Relaxed point defects in GaAl3Te5 (R32)

Each is one defect in a periodic cell, named by the atoms that it adds and removes. Nearby atoms may have rearranged, and its site needn't be the most stable one. Unless it was free, the lattice is the bulk crystal's, which may come from another functional.

One interstitial Te atom (Al24Ga8Te41, charge -4), loosely relaxed in r2SCAN+rVV10:
73
Lattice="7.322 -4.2273 11.907 -7.322 -4.2273 11.907 0 -8.4547 -11.907" pbc="T T T"
Al -2.198 -9.344 -7.43
Al 1.926 -9.868 -7.29
Al 0.33 -5.926 -7.207
Te -0.003 -8.397 -6.23
Te -2.212 -8.564 -3.258
Te 1.571 -6.003 -3.246
Te 1.093 -10.774 -2.946
Ga -1.719 -5.604 -2.787
Ga 3.428 -8.297 -2.617
Al 3.058 -11.768 -1.571
Ga -1.572 -11.358 -1.646
Al 1.304 -4.089 -1.592
Al -3.647 -9.833 -1.438
Te -3.036 -5.439 0.073
Te 0.044 -8.493 0.196
Te 4.294 -7.354 0.177
Te 2.979 -11.03 1.013
Te 0.746 -4.651 0.983
Te -3.538 -9.804 1.27
Al 1.969 -6.978 1.308
Al 0.347 -10.918 1.405
Al -2.181 -7.548 1.371
Ga -3.58 -4.147 3.048
Ga 5.465 -7.491 3.142
Ga -1.964 -13.594 3.163
Te 2.249 -7.579 3.805
Te -1.847 -6.813 3.843
Te -0.367 -10.768 3.915
Al 1.35 -12.616 4.482
Al -4.34 -7.357 4.483
Al 2.955 -5.17 4.516
Te 3.704 -11.372 4.705
Te 0.703 -3.745 4.777
Te -4.397 -9.976 4.885
Te -2.964 -2.993 5.829
Te 6.085 -8.51 6.043
Te -3.281 -13.572 6.064
Ga -1.263 -8.751 6.412
Te -4.668 -6.359 6.88
Te 0.94 -13.25 7.015
Te 3.73 -5.267 7.006
Te 0.762 -7.089 7.214
Al 3.173 -11.856 7.286
Al -3.587 -9.034 7.433
Al 0.674 -4.461 7.394
Te 2.749 -9.525 8.236
Te -1.59 -10.928 8.46
Te -1.664 -4.983 8.6
Te -1.868 -15.163 9.67
Te 6.791 -6.548 9.705
Te -5.024 -3.507 9.675
Al 0.294 -6.362 9.783
Al -2.156 -9.607 10.6
Te 2.886 -5.95 10.639
Te 1.127 -12.54 10.741
Al 2.064 -10.135 10.656
Te -3.567 -7.316 10.707
Te 0.107 -8.464 11.493
Te -0.82 -4.516 12.239
Al -4.365 -7.412 13.243
Al 3.058 -5.23 13.19
Al 1.402 -12.828 13.325
Te 5.493 -5.891 13.917
Te -5.014 -4.999 14.003
Te -0.492 -14.426 14.112
Te 1.184 -10.659 14.755
Te -2.562 -8.384 14.812
Te 1.341 -6.263 14.85
Te -0.11 -8.302 17.917
Al 0.081 -10.741 19.043
Al -2.287 -7.278 19.042
Al 2.069 -7.226 19.019
Ga -0.022 -8.322 23.385

One interstitial Te atom (Al24Ga8Te41, charge +1, atomic moments summing to 0.6 μB), relaxed in r2SCAN+rVV10:
73
Lattice="7.322 -4.2273 11.907 -7.322 -4.2273 11.907 0 -8.4547 -11.907" pbc="T T T"
Al 1.992 -9.945 -7.221
Al -2.255 -9.663 -7.241
Al 0.275 -6.027 -7.19
Te -0.033 -8.521 -6.21
Te -2.461 -8.508 -3.054
Te 1.215 -10.655 -2.954
Te 1.28 -6.292 -2.967
Te -4.865 -11.92 -2.087
Al 3.015 -11.671 -1.382
Al -4.268 -9.444 -1.445
Al 1.34 -4.214 -1.403
Te -0.009 -8.435 0.143
Te 2.84 -10.87 1.12
Te -3.581 -9.728 1.116
Te 0.818 -4.711 1.14
Al 0.236 -10.835 1.329
Al -2.208 -7.457 1.284
Al 1.995 -7.07 1.293
Te 6.115 -12.743 1.619
Te -4.864 -13.443 2.218
Te -2.081 -2.727 2.461
Ga -1.885 -13.753 3.144
Ga 5.412 -7.303 3.156
Te 2.359 -7.702 3.822
Te -1.81 -6.812 3.796
Te -0.512 -10.82 3.857
Al 1.301 -12.585 4.505
Al -4.184 -7.567 4.549
Al 2.981 -5.267 4.543
Te 3.746 -11.547 4.802
Te -4.408 -10.203 4.881
Te 0.769 -3.836 4.906
Ga 0.007 -8.441 5.786
Te -3.121 -13.774 6.058
Te 6.143 -8.531 6.054
Te -3.104 -3.226 6.15
Te 0.762 -13.136 7.066
Te -4.396 -6.818 7.099
Te 3.695 -5.526 7.102
Al 3.002 -11.694 7.362
Al -4.202 -9.464 7.435
Al 1.33 -4.324 7.459
Te 2.35 -9.257 8.076
Te -1.799 -10.142 8.178
Te -0.447 -6.045 8.252
Ga 5.387 -9.622 9.01
Ga -3.602 -12.556 9.089
Ga -1.723 -3.339 9.125
Te -1.868 -15.201 9.713
Te 6.72 -6.801 9.742
Al 1.951 -9.911 10.578
Te 0.787 -12.284 10.747
Al -2.196 -9.396 10.667
Te -3.652 -7.183 10.814
Al 0.375 -6.034 10.756
Te 3.017 -5.85 10.86
Te 0.052 -8.484 11.807
Te -2.997 -11.521 12.005
Te 4.145 -9.588 11.966
Te -1.127 -4.281 12.018
Al 1.466 -12.646 13.267
Al -4.334 -7.414 13.385
Al 3.457 -5.084 13.403
Te -0.492 -14.102 14.119
Te 1.397 -6.121 14.783
Te -2.508 -8.431 14.926
Te 1.261 -10.721 14.992
Ga 3.226 -8.527 15.393
Te 0.008 -8.478 18.061
Al 0.277 -10.928 19.138
Al -2.256 -7.5 19.114
Al 1.937 -7.031 19.219
Ga -0.081 -8.534 22.832

One interstitial Te atom (Al24Ga8Te41, charge -1, atomic moments summing to 0.6 μB), loosely relaxed in r2SCAN+rVV10:
73
Lattice="7.322 -4.2273 11.907 -7.322 -4.2273 11.907 0 -8.4547 -11.907" pbc="T T T"
Al 1.971 -9.928 -7.259
Al -2.185 -9.383 -7.35
Al 0.332 -6.085 -7.302
Te 0.034 -8.472 -6.159
Te -2.371 -8.415 -3.143
Te 1.227 -6.265 -2.991
Te 1.181 -10.596 -2.852
Te -5.033 -11.892 -2.165
Ga -1.712 -11.215 -1.754
Al 3.096 -11.768 -1.507
Al -4.039 -9.576 -1.49
Al 1.237 -4.157 -1.468
Te -3.066 -5.388 -0.019
Te 0.031 -8.495 0.205
Te 3.011 -10.988 1.066
Te -3.583 -9.765 1.136
Te 0.71 -4.69 1.099
Al -2.213 -7.507 1.292
Al 1.992 -7.001 1.272
Al 0.381 -10.895 1.374
Te -1.755 -1.664 2.091
Ga 5.542 -7.527 3.029
Ga -3.547 -4.156 3.016
Te -0.506 -10.963 3.829
Te 2.357 -7.669 3.783
Te -1.805 -6.872 3.808
Al 1.338 -12.688 4.482
Al -4.257 -7.53 4.467
Al 3.047 -5.273 4.602
Te 3.674 -11.418 4.737
Te -4.366 -10.179 4.816
Te 0.79 -3.817 4.834
Ga 0.058 -8.574 5.65
Te 6.182 -8.586 5.9
Te -3.023 -3.014 5.878
Te -3.138 -13.809 6.021
Te 0.794 -13.197 7.028
Te -4.549 -6.829 7
Te 4.109 -5.618 6.952
Al 3.044 -11.817 7.28
Al -4.278 -9.441 7.378
Al 0.487 -4.075 7.461
Te 1.056 -6.558 7.688
Te -1.856 -10.097 8.087
Te 2.363 -9.477 8.059
Te -1.695 -4.991 8.563
Ga 5.394 -9.52 8.896
Ga -3.638 -12.585 9.007
Te -1.812 -15.255 9.692
Te 6.792 -6.616 9.71
Al 0.227 -6.02 10.254
Al 1.984 -9.977 10.598
Al -2.242 -9.429 10.585
Te 0.912 -12.357 10.738
Te -3.712 -7.232 10.791
Te 2.915 -5.916 10.788
Te 0.02 -8.414 11.563
Te -3.045 -11.554 11.917
Te -0.905 -4.45 12.221
Al 1.361 -12.802 13.295
Al -4.399 -7.454 13.345
Al 3.153 -5.19 13.304
Te -0.454 -14.515 14.013
Te -4.962 -5.014 14.062
Te 1.266 -10.701 14.827
Te -2.547 -8.507 14.812
Te 1.371 -6.309 14.842
Ga -1.899 -5.397 15.058
Te 0.106 -8.415 17.944
Al 0.109 -10.854 19.055
Al -2.148 -7.496 19.087
Al 2.06 -7.049 19.114
Ga 0.002 -8.419 23.573

One interstitial Te atom (Al24Ga8Te41, charge -3, atomic moments summing to 0.4 μB), loosely relaxed in r2SCAN+rVV10:
73
Lattice="7.322 -4.2273 11.907 -7.322 -4.2273 11.907 0 -8.4547 -11.907" pbc="T T T"
Al -2.152 -9.38 -7.413
Al 1.972 -9.873 -7.303
Al 0.381 -5.943 -7.148
Te 0.045 -8.429 -6.191
Te -2.234 -8.534 -3.173
Te 1.418 -6.129 -3.143
Te 1.137 -10.804 -2.951
Ga -1.8 -5.449 -2.888
Ga 3.543 -8.422 -2.807
Ga -1.751 -11.342 -1.694
Al 3.101 -11.817 -1.58
Al 1.249 -4.118 -1.564
Al -3.9 -9.682 -1.466
Te -3.033 -5.446 0.034
Te 4.296 -7.411 0.062
Te 0.062 -8.544 0.172
Te 3 -11.074 1.005
Te 0.759 -4.703 1.005
Te -3.55 -9.787 1.202
Al -2.149 -7.543 1.335
Al 2.009 -7.025 1.273
Al 0.362 -10.959 1.375
Te -1.766 -1.684 2.018
Ga 5.457 -7.501 3.045
Ga -3.523 -4.223 2.995
Ga -1.867 -13.689 3.133
Te 2.313 -7.612 3.782
Te -1.792 -6.826 3.841
Te -0.386 -10.834 3.869
Al 1.351 -12.662 4.454
Al -4.292 -7.34 4.488
Al 3.019 -5.203 4.506
Te 3.708 -11.431 4.714
Te 0.763 -3.758 4.754
Te -4.314 -9.959 4.952
Te -2.971 -3.023 5.831
Te -3.195 -13.587 6
Te 6.069 -8.519 5.987
Ga -1.638 -7.665 6.935
Te -4.767 -6.5 6.932
Te 0.895 -13.25 7.006
Te 3.88 -5.27 6.967
Al 3.167 -11.927 7.271
Te 0.984 -6.982 7.366
Al 0.71 -4.398 7.353
Al -3.842 -9.137 7.52
Te -1.712 -10.677 8.247
Te 2.604 -9.622 8.175
Te -1.617 -5.047 8.501
Te -1.831 -15.198 9.664
Te -5.023 -3.488 9.695
Te 6.758 -6.548 9.752
Al 0.295 -6.217 10.015
Al 2.047 -10.109 10.648
Al -2.181 -9.593 10.572
Te -3.62 -7.339 10.687
Te 2.931 -5.993 10.672
Te 0.994 -12.481 10.762
Te 0.074 -8.488 11.501
Ga -0.012 -16.801 11.618
Te -0.834 -4.566 12.173
Al 3.118 -5.267 13.22
Al 1.389 -12.824 13.341
Al -4.354 -7.452 13.252
Te -4.977 -5.021 13.988
Te -0.411 -14.497 14.159
Te 1.225 -10.655 14.77
Te -2.512 -8.444 14.774
Te 1.37 -6.315 14.838
Te -0.013 -8.332 17.884
Al -2.173 -7.268 19.008
Al 2.08 -7.171 19.037
Al -0.046 -10.733 19.066

One interstitial Te atom (Al24Ga8Te41, charge -5, atomic moments summing to 0.4 μB), loosely relaxed in r2SCAN+rVV10:
73
Lattice="7.322 -4.2273 11.907 -7.322 -4.2273 11.907 0 -8.4547 -11.907" pbc="T T T"
Al -2.171 -9.32 -7.368
Al 1.918 -9.895 -7.28
Al 0.333 -5.913 -7.258
Te 0.039 -8.358 -6.218
Te -2.164 -8.511 -3.216
Te 1.456 -6.108 -3.19
Te 1.085 -10.762 -2.913
Ga 3.47 -8.336 -2.681
Ga -1.744 -5.551 -2.648
Ga -1.436 -11.468 -1.685
Al 1.271 -4.122 -1.606
Al 3.022 -11.775 -1.495
Al -3.459 -9.981 -1.471
Te -3.081 -5.371 0.141
Te 0.044 -8.483 0.203
Te 0.743 -4.631 0.979
Te 2.98 -11.015 1.078
Te -3.539 -9.774 1.224
Al 1.997 -6.948 1.242
Al -2.186 -7.515 1.341
Al 0.339 -10.853 1.503
Ga 5.489 -7.477 3.081
Ga -1.963 -13.579 3.185
Ga -3.588 -4.1 3.178
Te 2.302 -7.57 3.724
Te -1.829 -6.772 3.801
Te -0.367 -10.73 4.028
Al 1.354 -12.604 4.54
Al -4.324 -7.318 4.458
Al 2.955 -5.169 4.502
Te 3.705 -11.36 4.773
Te -4.404 -9.934 4.889
Te 0.71 -3.769 4.873
Te -2.923 -2.951 5.906
Te 6.097 -8.505 6.006
Te -3.294 -13.616 6.083
Ga -1.546 -8.622 6.306
Te -4.655 -6.279 6.844
Te 0.613 -7.297 6.948
Te 3.691 -5.358 7.014
Te 0.982 -13.283 7.062
Al 3.174 -11.833 7.359
Al -3.716 -9.087 7.511
Al 0.819 -4.608 7.513
Te 2.81 -9.475 8.284
Te -1.612 -10.867 8.351
Te -1.656 -5.064 8.578
Al 0.414 -6.453 9.472
Te -1.901 -15.176 9.682
Te 6.796 -6.546 9.659
Te -5.047 -3.508 9.709
Al -2.112 -9.592 10.538
Te -3.594 -7.354 10.647
Te 1.049 -12.467 10.723
Al 2.048 -10.1 10.677
Te 2.926 -5.943 10.694
Te 0.105 -8.368 11.399
Te -3.006 -11.562 12.024
Te -0.79 -4.445 12.332
Al -4.347 -7.408 13.21
Al 3.064 -5.225 13.227
Al 1.384 -12.811 13.262
Te 5.485 -5.905 13.988
Te -5 -5.002 14.015
Te -0.488 -14.436 14.065
Te 1.186 -10.66 14.723
Te -2.547 -8.37 14.808
Te 1.34 -6.242 14.896
Te -0.173 -8.304 17.911
Al 0.097 -10.743 18.999
Al 2.07 -7.319 19.019
Al -2.349 -7.339 19.073
Ga -0.047 -8.346 23.37

Ga in place of one Al atom (Al23Ga9Te40, charge -2), relaxed in r2SCAN+rVV10:
72
Lattice="7.322 -4.2273 11.907 -7.322 -4.2273 11.907 0 -8.4547 -11.907" pbc="T T T"
Al 1.972 -9.895 -7.216
Al -2.253 -9.429 -7.214
Al 0.293 -6.042 -7.248
Te 0.002 -8.457 -6.107
Te 1.322 -6.251 -3.065
Te -2.51 -8.55 -3.027
Te 1.2 -10.724 -2.887
Ga 3.685 -8.47 -2.916
Ga -1.887 -5.364 -2.848
Te -0.523 -2.462 -2.191
Te 5.481 -11.145 -2.144
Al 1.309 -4.189 -1.468
Al -4.292 -9.565 -1.443
Al 3.041 -11.74 -1.349
Te 0.032 -8.008 -0.118
Te 2.854 -10.953 1.129
Ga -0.122 -10.722 1.144
Te -3.482 -9.729 1.089
Te 0.818 -4.498 1.126
Al -2.133 -7.413 1.2
Al 1.935 -6.885 1.225
Te -4.967 -13.35 2.216
Ga -1.802 -13.603 3.021
Ga 5.479 -7.456 2.961
Ga -3.641 -4.154 3.092
Te 2.321 -7.628 3.719
Te -1.765 -6.853 3.75
Te -0.593 -10.871 4.078
Al -4.183 -7.518 4.468
Al 2.967 -5.223 4.468
Al 1.242 -12.567 4.565
Te -4.388 -10.163 4.817
Te 3.655 -11.419 4.864
Te 0.747 -3.778 4.853
Ga 0.039 -8.557 5.804
Te -3.107 -13.839 6.025
Te 6.182 -8.5 5.967
Te -3.03 -3.115 6.021
Te -4.376 -6.771 7.018
Te 3.675 -5.522 7.033
Te 0.775 -13.2 7.123
Al 2.964 -11.705 7.417
Al -4.163 -9.421 7.362
Al 1.313 -4.314 7.416
Te -1.777 -10.133 8.111
Te 2.313 -9.286 8.133
Te -0.449 -6.101 8.073
Ga -1.785 -3.487 9.198
Te -4.994 -3.526 9.789
Al 1.938 -10 10.624
Al -2.238 -9.436 10.599
Al 0.243 -6.198 10.616
Te -3.658 -7.203 10.727
Te 0.793 -12.375 10.804
Te 2.878 -5.942 10.835
Te 0.009 -8.594 11.766
Te -3.092 -11.532 11.919
Te 4.144 -9.528 11.941
Te -1.316 -4.684 11.934
Ga 7.297 -4.284 11.881
Al -4.286 -7.287 13.318
Al 1.417 -12.833 13.354
Al 3.019 -5.091 13.368
Te -0.458 -14.502 14.048
Te 5.428 -5.89 14.097
Te 1.276 -10.735 14.89
Te -2.511 -8.408 14.86
Te 1.268 -6.224 14.935
Te 0.026 -8.488 18.024
Al 0.294 -10.921 19.133
Al -2.221 -7.532 19.157
Al 1.999 -7.07 19.182

Ga in place of one Te atom (Al24Ga9Te39, charge +1), relaxed in r2SCAN+rVV10:
72
Lattice="7.322 -4.2273 11.907 -7.322 -4.2273 11.907 0 -8.4547 -11.907" pbc="T T T"
Al 1.854 -9.905 -7.269
Al -2.312 -9.366 -7.208
Al 0.278 -6.08 -7.236
Te -0.054 -8.469 -6.058
Ga -2.856 -9.47 -3.363
Te 1.469 -10.505 -3.026
Te 1.432 -6.276 -3.009
Ga -1.748 -5.464 -3.022
Ga -1.173 -11.228 -2.486
Al -4.494 -9.781 -1.5
Al 1.303 -4.154 -1.514
Al 3.141 -11.705 -1.417
Te -1.078 -12.492 0.005
Te -0.024 -8.459 0.066
Te -3.137 -5.368 0.098
Te 0.698 -4.66 1.033
Te 2.983 -10.958 1.118
Te -3.681 -9.811 1.079
Al 1.947 -6.974 1.148
Al -2.28 -7.573 1.232
Al 0.352 -10.743 1.4
Te 6.808 -10.309 2.166
Te -1.897 -1.78 2.271
Ga -2.064 -13.738 3.034
Ga 5.493 -7.519 2.982
Ga -3.646 -4.321 3.057
Te 2.344 -7.647 3.658
Te -1.806 -6.923 3.73
Te -0.491 -10.817 3.884
Al 2.903 -5.227 4.445
Al -4.242 -7.553 4.47
Al 1.316 -12.588 4.593
Te 3.658 -11.336 4.766
Te -4.4 -10.191 4.832
Te 0.656 -3.811 4.813
Ga 0.125 -8.427 5.661
Te -3.149 -13.848 5.884
Te 6.16 -8.533 5.977
Te -3.158 -2.82 6.372
Te -4.413 -6.735 7
Te 3.582 -5.539 7.016
Te 0.82 -13.022 7.154
Al 3.302 -11.759 7.401
Al -4.146 -9.371 7.353
Al 1.319 -4.192 7.352
Te -1.705 -9.917 8.081
Te 2.511 -9.334 8.166
Te -0.768 -5.441 8.316
Ga -3.321 -12.478 8.926
Te 6.647 -6.855 9.617
Te -1.802 -15.336 9.655
Te -5.321 -3.742 9.875
Al 1.964 -9.975 10.633
Al -2.226 -9.361 10.59
Al 0.282 -5.963 10.69
Te 0.714 -12.303 10.807
Te -3.671 -7.147 10.772
Te 2.912 -5.88 10.818
Te 0.018 -8.419 11.716
Ga 7.083 -4.32 11.817
Te -3.047 -11.517 11.882
Al 1.295 -12.821 13.332
Al -4.435 -7.406 13.31
Al 3.082 -5.167 13.406
Te -5.145 -5.003 14.042
Te -2.582 -8.443 14.808
Te 1.232 -10.737 14.889
Te 1.224 -6.187 14.899
Te -0.046 -8.468 17.935
Al 0.259 -10.899 19.065
Al -2.279 -7.542 19.065
Al 1.726 -7.029 19.343

Ga in place of one Te atom (Al24Ga9Te39, charge +3), loosely relaxed in r2SCAN+rVV10:
72
Lattice="7.322 -4.2273 11.907 -7.322 -4.2273 11.907 0 -8.4547 -11.907" pbc="T T T"
Ga -0.051 -8.421 -11.582
Al -2.231 -9.314 -7.304
Al 1.838 -9.934 -7.198
Al 0.305 -6.066 -7.168
Te -0.065 -8.468 -6.006
Ga -2.837 -10.156 -3.427
Te 1.403 -10.564 -2.989
Te 1.457 -6.251 -3.023
Ga -1.655 -5.412 -3.033
Ga -1.052 -11.504 -2.378
Al -4.608 -9.408 -1.583
Al 1.325 -4.129 -1.517
Al 3.172 -11.703 -1.38
Te -0.001 -8.429 0.024
Te -1.089 -12.541 0.079
Te -3.662 -9.726 0.891
Te 0.683 -4.629 1.031
Te 2.99 -10.924 1.163
Al -2.222 -7.512 1.2
Al 1.948 -6.936 1.155
Al 0.362 -10.696 1.386
Te -5.078 -13.426 2.231
Te 6.806 -10.254 2.23
Te -1.826 -1.653 2.156
Ga 5.474 -7.419 3.016
Ga -3.587 -4.409 2.957
Ga -2.076 -13.777 3.164
Te 2.375 -7.661 3.645
Te -1.793 -6.909 3.71
Te -0.482 -10.723 3.865
Al -4.216 -7.564 4.469
Al 2.884 -5.236 4.461
Al 1.277 -12.529 4.56
Te -4.373 -10.199 4.813
Te 0.628 -3.831 4.827
Te 3.646 -11.41 5.071
Ga 0.16 -8.349 5.647
Te -3.196 -13.885 5.971
Te 6.152 -8.532 5.998
Te -3.167 -2.902 6.075
Te -4.387 -6.712 6.982
Te 3.557 -5.59 7.033
Te 0.573 -13.11 7.071
Al -4.116 -9.352 7.341
Al 1.304 -4.252 7.354
Al 2.969 -12.007 7.655
Te -1.69 -9.881 8.108
Te 2.478 -9.473 8.224
Te -0.754 -5.559 8.338
Ga -3.308 -12.439 8.987
Te -4.972 -3.42 9.537
Te 6.744 -6.749 9.632
Te -1.773 -15.385 9.683
Al -2.242 -9.291 10.607
Al 1.918 -9.863 10.723
Al 0.308 -5.992 10.735
Te 0.596 -12.186 10.815
Te -3.681 -7.07 10.787
Te 2.928 -5.884 10.805
Te -0.025 -8.383 11.824
Te -3.035 -11.456 11.908
Te 4.21 -9.543 11.99
Al 1.298 -12.796 13.333
Al -4.452 -7.383 13.315
Al 3.087 -5.133 13.374
Te -2.612 -8.409 14.835
Te 1.294 -10.702 14.874
Te 1.259 -6.147 14.892
Te -0.142 -8.562 17.838
Al 1.659 -7.032 18.969
Al 0.291 -10.924 19.066
Al -2.298 -7.592 19.112

Ga in place of one Te atom (Al24Ga9Te39, charge -1), loosely relaxed in r2SCAN+rVV10:
72
Lattice="7.322 -4.2273 11.907 -7.322 -4.2273 11.907 0 -8.4547 -11.907" pbc="T T T"
Ga -0.014 -8.51 -11.665
Al 1.964 -9.947 -7.231
Al -2.252 -9.413 -7.198
Al 0.323 -6.072 -7.22
Te 0.022 -8.483 -6.089
Te 1.256 -10.732 -2.965
Te -2.569 -8.483 -2.997
Te 1.284 -6.237 -2.997
Te 5.512 -11.149 -2.231
Al 3.099 -11.767 -1.452
Al -4.401 -9.503 -1.467
Al 1.294 -4.135 -1.471
Te -1.109 -12.691 0.046
Te -0.002 -8.444 0.047
Te 4.212 -7.339 -0.03
Te 2.93 -10.978 1.074
Te -3.635 -9.745 1.079
Te 0.735 -4.635 1.083
Al -2.213 -7.506 1.221
Al 1.918 -6.998 1.201
Al 0.256 -10.77 1.463
Te -4.987 -13.456 2.188
Ga -1.119 -12.724 2.926
Ga 5.391 -7.464 2.936
Te 2.247 -7.719 3.704
Te -1.858 -6.76 3.713
Ga -0.493 -10.468 3.944
Al 1.16 -12.358 4.484
Al -4.228 -7.529 4.477
Al 2.901 -5.309 4.469
Te -4.351 -10.182 4.834
Te 3.695 -11.398 4.866
Te 0.709 -3.828 4.853
Te -3.063 -13.902 5.899
Te 6.206 -8.485 5.933
Ga -0.161 -8.578 5.97
Te -3.108 -3.114 5.963
Te -4.368 -6.78 7.036
Te 3.649 -5.578 7.019
Te 0.724 -13.141 7.066
Al 2.915 -11.681 7.39
Al -4.211 -9.429 7.388
Al 1.296 -4.365 7.399
Te -1.816 -10.125 8.137
Te 2.24 -9.261 8.121
Te -0.5 -6.08 8.169
Ga -3.604 -12.839 8.816
Ga 5.46 -9.467 8.876
Ga -1.925 -3.261 8.915
Te 6.813 -6.644 9.7
Te -5.022 -3.473 9.732
Al 1.916 -9.926 10.635
Al -2.241 -9.42 10.637
Al 0.286 -6.068 10.669
Te 0.703 -12.278 10.803
Te -3.651 -7.18 10.79
Te 2.922 -5.957 10.832
Te -0.017 -8.476 11.813
Te 4.199 -9.596 11.893
Al 1.318 -12.796 13.336
Al -4.357 -7.406 13.358
Al 3.044 -5.151 13.381
Te -0.47 -14.532 14.088
Te 5.447 -5.904 14.116
Ga 3.592 -8.487 14.844
Te 1.227 -10.729 14.9
Te -2.574 -8.446 14.913
Te 1.227 -6.183 14.939
Te 0.015 -8.503 17.964
Al 0.307 -10.902 19.116
Al -2.241 -7.572 19.083
Al 1.924 -7.007 19.131

Ga in place of one Te atom (Al24Ga9Te39, charge -3), loosely relaxed in r2SCAN+rVV10:
72
Lattice="7.322 -4.2273 11.907 -7.322 -4.2273 11.907 0 -8.4547 -11.907" pbc="T T T"
Al -1.919 -9.66 -7.221
Al 0.272 -6.046 -7.162
Te 0.106 -8.446 -6.058
Ga 3.658 -8.615 -3.061
Te -2.527 -8.492 -2.972
Te 1.271 -6.222 -3
Te 1.239 -10.657 -2.916
Te -4.996 -11.892 -2.16
Te 5.502 -11.122 -2.2
Al 3.068 -11.751 -1.494
Al -4.359 -9.49 -1.437
Al 1.264 -4.15 -1.427
Te 4.165 -7.311 -0.027
Te -3.089 -5.383 -0.003
Ga -7.201 -12.635 0.211
Te -0.011 -8.457 0.152
Te 2.945 -10.978 1.085
Te -3.653 -9.753 1.127
Te 0.688 -4.636 1.126
Al 0.31 -10.874 1.298
Al -2.239 -7.514 1.288
Al 1.917 -6.982 1.314
Te -4.985 -13.437 2.287
Ga 5.315 -7.278 2.947
Ga -3.411 -4.172 3.054
Te -0.409 -10.846 3.821
Te 2.396 -7.583 3.787
Te -1.763 -6.905 3.791
Al 1.379 -12.614 4.498
Al -4.196 -7.499 4.532
Al 2.428 -4.888 4.488
Ga 0.125 -3.77 4.653
Al 1.825 -1.926 4.769
Te 3.812 -11.605 4.855
Te -4.393 -10.134 4.874
Te -3.127 -13.826 5.949
Te 6.17 -8.39 5.925
Ga 0.101 -8.349 5.945
Te -3.055 -3.176 6.03
Te 3.535 -5.411 6.962
Al 1.112 -4.055 6.968
Te 0.753 -13.105 7.053
Te -4.4 -6.751 7.083
Al 3 -11.688 7.377
Al -4.2 -9.398 7.426
Te -1.788 -10.036 8.143
Te 2.322 -9.262 8.121
Te -0.493 -5.983 8.145
Ga 5.509 -9.429 8.853
Ga -1.747 -3.298 8.997
Te 6.806 -6.615 9.735
Al 1.949 -9.92 10.637
Al -2.257 -9.397 10.642
Al 0.27 -6.048 10.605
Te 0.735 -12.268 10.833
Te -3.69 -7.177 10.824
Te 2.908 -5.936 10.776
Te 0 -8.472 11.776
Te -1.112 -4.262 11.973
Al 3.114 -5.163 13.311
Al 1.314 -12.746 13.401
Al -4.429 -7.384 13.4
Te 5.529 -5.842 13.989
Te -0.482 -14.468 14.118
Te 1.329 -10.645 14.924
Te -2.63 -8.463 14.882
Te 1.357 -6.262 14.879
Ga -1.94 -5.382 14.988
Te -0.012 -8.439 17.997
Al 0.27 -10.843 19.138
Al -2.297 -7.516 19.094
Al 1.953 -7.008 19.132

Ga in place of one Te atom (Al24Ga9Te39, charge +2, atomic moments summing to 0.5 μB), loosely relaxed in r2SCAN+rVV10:
72
Lattice="7.322 -4.2273 11.907 -7.322 -4.2273 11.907 0 -8.4547 -11.907" pbc="T T T"
Ga 0.012 -8.374 -11.626
Al -2.237 -9.369 -7.331
Al 1.879 -9.945 -7.178
Al 0.289 -6.097 -7.156
Te -0.06 -8.515 -6.019
Ga -2.801 -10.123 -3.672
Te 1.451 -10.567 -2.975
Te 1.427 -6.267 -3.004
Ga -1.725 -5.382 -3.043
Te -4.874 -11.73 -2.379
Ga -1.095 -11.492 -2.449
Al 1.294 -4.142 -1.503
Al 3.195 -11.709 -1.372
Te -0.034 -8.435 0.048
Te -1.095 -12.516 0.066
Te -3.737 -9.698 0.87
Te 0.661 -4.621 1.053
Te 2.988 -10.92 1.167
Al -2.274 -7.53 1.217
Al 1.895 -6.942 1.193
Al 0.358 -10.704 1.391
Te -1.793 -1.623 2.101
Te 6.796 -10.258 2.249
Te -5.052 -13.429 2.25
Ga -3.623 -4.366 2.867
Ga 5.468 -7.431 2.995
Ga -2.028 -13.752 3.144
Te 2.376 -7.667 3.677
Te -1.816 -6.883 3.714
Te -0.48 -10.758 3.872
Al -4.226 -7.549 4.497
Al 2.915 -5.244 4.477
Al 1.317 -12.522 4.599
Te -4.387 -10.19 4.829
Te 0.664 -3.84 4.843
Te 3.684 -11.45 5.103
Ga 0.135 -8.403 5.672
Te -3.158 -3.076 5.854
Te -3.147 -13.873 5.976
Te 6.163 -8.517 5.977
Te -4.392 -6.74 7.026
Te 3.598 -5.583 7.044
Te 0.649 -13.126 7.096
Al -4.131 -9.381 7.366
Al 1.341 -4.248 7.377
Al 3.075 -12.071 7.798
Te -1.703 -9.915 8.13
Te 2.435 -9.494 8.193
Te -0.711 -5.58 8.326
Ga -3.31 -12.479 8.999
Te 6.715 -6.764 9.64
Te -1.732 -15.388 9.712
Al 2.681 -13.401 10.259
Al -2.253 -9.295 10.625
Al 1.843 -9.915 10.685
Al 0.297 -5.967 10.743
Te -3.713 -7.081 10.791
Te 2.918 -5.886 10.823
Te 0.425 -12.158 10.911
Te -0.035 -8.36 11.821
Te -3.103 -11.438 11.93
Te 4.176 -9.613 11.895
Al -4.455 -7.39 13.328
Al 1.257 -12.756 13.355
Al 3.101 -5.123 13.383
Te -2.6 -8.415 14.832
Te 1.278 -10.676 14.923
Te 1.264 -6.127 14.897
Te -0.11 -8.545 17.883
Al 1.77 -7.029 18.95
Al 0.286 -10.92 19.085
Al -2.263 -7.577 19.136
